Relaxed crystal structures

Ga2GeS (I-42d), relaxed in r2SCANh:
{"group": "I-42d", "cell": {"a": 5.57, "c": 11.307}, "sites": [["Ga", "8d", 0.2438, 0.25, 0.125], ["Ge", "4a", 0, 0, 0], ["S", "4b", 0, 0, 0.5]]}

Ga16Ge8TeS7 (I-4), relaxed in r2SCANh:
{"group": "I-4", "cell": {"a": 7.949, "c": 22.757}, "sites": [["Ga", "8g", 0.001, 0.2694, 0.0685], ["Ga", "8g", 0.0035, 0.2492, 0.8136], ["Ga", "8g", 0.0038, 0.2415, 0.3099], ["Ga", "8g", 0.0058, 0.7472, 0.5615], ["Ge", "4e", 0, 0, 0.2464], ["Ge", "4f", 0, 0.5, 0.001], ["Ge", "8g", 0.2457, 0.2472, 0.3737], ["Te", "2a", 0, 0, 0], ["S", "2b", 0, 0, 0.5], ["S", "2c", 0, 0.5, 0.25], ["S", "2d", 0, 0.5, 0.75], ["S", "8g", 0.2439, 0.246, 0.6267]]}

Ga16SnGe7S8 (I-4), relaxed in r2SCANh:
{"group": "I-4", "cell": {"a": 7.928, "c": 22.7}, "sites": [["Ga", "8g", 0.0003, 0.259, 0.0661], ["Ga", "8g", 0.0028, 0.2542, 0.8128], ["Ga", "8g", 0.004, 0.2502, 0.3108], ["Ga", "8g", 0.0051, 0.7544, 0.5625], ["Sn", "2a", 0, 0, 0], ["Ge", "2b", 0, 0, 0.5], ["Ge", "2c", 0, 0.5, 0.25], ["Ge", "2d", 0, 0.5, 0.75], ["Ge", "8g", 0.2482, 0.2493, 0.3739], ["S", "4e", 0, 0, 0.248], ["S", "4f", 0, 0.5, 0.0002], ["S", "8g", 0.2459, 0.2463, 0.6266]]}

TlGa15Ge8S8 (C2), relaxed in r2SCANh:
{"group": "C2", "cell": {"a": 11.249, "b": 11.183, "c": 12.69, "beta": 116.25}, "sites": [["Tl", "2a", 0, 0, 0], ["Ga", "2a", 0, 0.5191, 0], ["Ga", "2b", 0, 0.2684, 0.5], ["Ga", "2b", 0, 0.7679, 0.5], ["Ga", "4c", 0.1174, 0.5225, 0.7478], ["Ga", "4c", 0.1235, 0.274, 0.2508], ["Ga", "4c", 0.1252, 0.0257, 0.7459], ["Ga", "4c", 0.1249, 0.7671, 0.2552], ["Ga", "4c", 0.2456, 0.0233, 0.4938], ["Ga", "4c", 0.247, 0.274, 0.003], ["Ge", "4c", 0.0614, 0.1492, 0.3736], ["Ge", "4c", 0.0621, 0.3972, 0.8753], ["Ge", "4c", 0.0678, 0.6427, 0.3809], ["Ge", "4c", 0.0678, 0.8867, 0.8598], ["S", "4c", 0.1863, 0.6486, 0.1239], ["S", "4c", 0.1871, 0.8981, 0.6207], ["S", "4c", 0.1882, 0.3956, 0.6272], ["S", "4c", 0.2, 0.1521, 0.1376]]}

Ga16Ge7CS8 (I-4), relaxed in r2SCANh:
{"group": "I-4", "cell": {"a": 7.805, "c": 22.18}, "sites": [["Ga", "8g", 0.0009, 0.2389, 0.0672], ["Ga", "8g", 0.0018, 0.7517, 0.312], ["Ga", "8g", 0.0041, 0.7495, 0.5616], ["Ga", "8g", 0.0133, 0.2903, 0.8037], ["Ge", "2a", 0, 0, 0], ["Ge", "2b", 0, 0, 0.5], ["Ge", "2c", 0, 0.5, 0.25], ["Ge", "8g", 0.2461, 0.7478, 0.6279], ["C", "2d", 0, 0.5, 0.75], ["S", "4e", 0, 0, 0.25], ["S", "4f", 0, 0.5, 0.0057], ["S", "8g", 0.2393, 0.2604, 0.6289]]}

Ga16Ge7SiS8 (I-4), relaxed in r2SCANh:
{"group": "I-4", "cell": {"a": 7.878, "c": 22.557}, "sites": [["Ga", "8g", 0.003, 0.2463, 0.0628], ["Ga", "8g", 0.0033, 0.2472, 0.5624], ["Ga", "8g", 0.0028, 0.7445, 0.8119], ["Ga", "8g", 0.0031, 0.7472, 0.3125], ["Ge", "2a", 0, 0, 0], ["Ge", "2b", 0, 0, 0.5], ["Ge", "2c", 0, 0.5, 0.25], ["Ge", "8g", 0.2493, 0.7497, 0.8747], ["Si", "2d", 0, 0.5, 0.75], ["S", "4e", 0, 0, 0.2499], ["S", "4f", 0, 0.5, 0.0004], ["S", "8g", 0.2494, 0.7496, 0.6252]]}

Ga16Ge8OS7 (I-4), relaxed in r2SCANh:
{"group": "I-4", "cell": {"a": 7.795, "c": 22.384}, "sites": [["Ga", "8g", 0.0006, 0.2544, 0.4366], ["Ga", "8g", 0.0021, 0.2442, 0.1891], ["Ga", "8g", 0.0025, 0.2544, 0.6837], ["Ga", "8g", 0.0074, 0.7736, 0.9457], ["Ge", "4e", 0, 0, 0.2549], ["Ge", "4f", 0, 0.5, 0.5001], ["Ge", "8g", 0.2433, 0.2457, 0.1229], ["O", "2a", 0, 0, 0], ["S", "2b", 0, 0, 0.5], ["S", "2c", 0, 0.5, 0.25], ["S", "2d", 0, 0.5, 0.75], ["S", "8g", 0.2426, 0.2454, 0.8767]]}

InGa15Ge8S8 (C2), relaxed in r2SCANh:
{"group": "C2", "cell": {"a": 11.215, "b": 11.192, "c": 12.661, "beta": 116.29}, "sites": [["In", "2a", 0, 0, 0], ["Ga", "2a", 0, 0.5001, 0], ["Ga", "2b", 0, 0.2486, 0.5], ["Ga", "2b", 0, 0.7487, 0.5], ["Ga", "4c", 0.1179, 0.5022, 0.7475], ["Ga", "4c", 0.1229, 0.2552, 0.252], ["Ga", "4c", 0.123, 0.7495, 0.2529], ["Ga", "4c", 0.124, 0.0034, 0.748], ["Ga", "4c", 0.2472, 0.0047, 0.4955], ["Ga", "4c", 0.2499, 0.7566, 0.9988], ["Ge", "4c", 0.0611, 0.1284, 0.3737], ["Ge", "4c", 0.0625, 0.3779, 0.8753], ["Ge", "4c", 0.0644, 0.8723, 0.8668], ["Ge", "4c", 0.0663, 0.625, 0.379], ["S", "4c", 0.1867, 0.6283, 0.1244], ["S", "4c", 0.1872, 0.8785, 0.6216], ["S", "4c", 0.1878, 0.3764, 0.6263], ["S", "4c", 0.198, 0.1338, 0.1344]]}

Ga16Ge8SeS7 (I-4), relaxed in r2SCANh:
{"group": "I-4", "cell": {"a": 7.912, "c": 22.636}, "sites": [["Ga", "8g", 0.0017, 0.2598, 0.0648], ["Ga", "8g", 0.0032, 0.7522, 0.8129], ["Ga", "8g", 0.0033, 0.7552, 0.3115], ["Ga", "8g", 0.004, 0.2529, 0.5622], ["Ge", "4e", 0, 0, 0.2486], ["Ge", "4f", 0, 0.5, 0.0002], ["Ge", "8g", 0.2484, 0.7512, 0.3745], ["Se", "2a", 0, 0, 0], ["S", "2b", 0, 0, 0.5], ["S", "2c", 0, 0.5, 0.25], ["S", "2d", 0, 0.5, 0.75], ["S", "8g", 0.2478, 0.7515, 0.6256]]}

Ga16Ge8OS7 (P1), no spin, relaxed in r2SCANh:
{"group": "P1", "cell": {"a": 7.782, "b": 7.875, "c": 12.625, "alpha": 70.63, "beta": 71.87, "gamma": 89.39}, "sites": [["Ga", "1a", 0.564, 0.8178, 0.8732], ["Ga", "1a", 0.574, 0.3092, 0.8629], ["Ga", "1a", 0.6978, 0.4453, 0.1189], ["Ga", "1a", 0.1945, 0.445, 0.1196], ["Ga", "1a", 0.8278, 0.0607, 0.3707], ["Ga", "1a", 0.8211, 0.5673, 0.3661], ["Ga", "1a", 0.4444, 0.1971, 0.6139], ["Ga", "1a", 0.9566, 0.1938, 0.6154], ["Ga", "1a", 0.3306, 0.5771, 0.3582], ["Ga", "1a", 0.3266, 0.0706, 0.3646], ["Ga", "1a", 0.9512, 0.6729, 0.6187], ["Ga", "1a", 0.4513, 0.6859, 0.6203], ["Ga", "1a", 0.0847, 0.7821, 0.8431], ["Ga", "1a", 0.0466, 0.2716, 0.8969], ["Ga", "1a", 0.7361, 0.9516, 0.1037], ["Ga", "1a", 0.1786, 0.9684, 0.1059], ["Ge", "1a", 0.7629, 0.7447, 0.494], ["Ge", "1a", 0.2656, 0.2623, 0.4838], ["Ge", "1a", 0.5094, 0.003, -0.0034], ["Ge", "1a", 0.0088, 0.4938, -0.0054], ["Ge", "1a", 0.1368, 0.1317, 0.2423], ["Ge", "1a", 0.6444, 0.6399, 0.2351], ["Ge", "1a", 0.3941, 0.8843, 0.7374], ["Ge", "1a", 0.8912, 0.3614, 0.7499], ["O", "1a", 0.9986, 0.0297, 0.0192], ["S", "1a", 0.5102, 0.5008, -0.0086], ["S", "1a", 0.7618, 0.2522, 0.4936], ["S", "1a", 0.2653, 0.754, 0.4916], ["S", "1a", 0.376, 0.3716, 0.7457], ["S", "1a", 0.8824, 0.873, 0.7359], ["S", "1a", 0.1334, 0.6422, 0.2362], ["S", "1a", 0.6415, 0.1281, 0.2418]]}
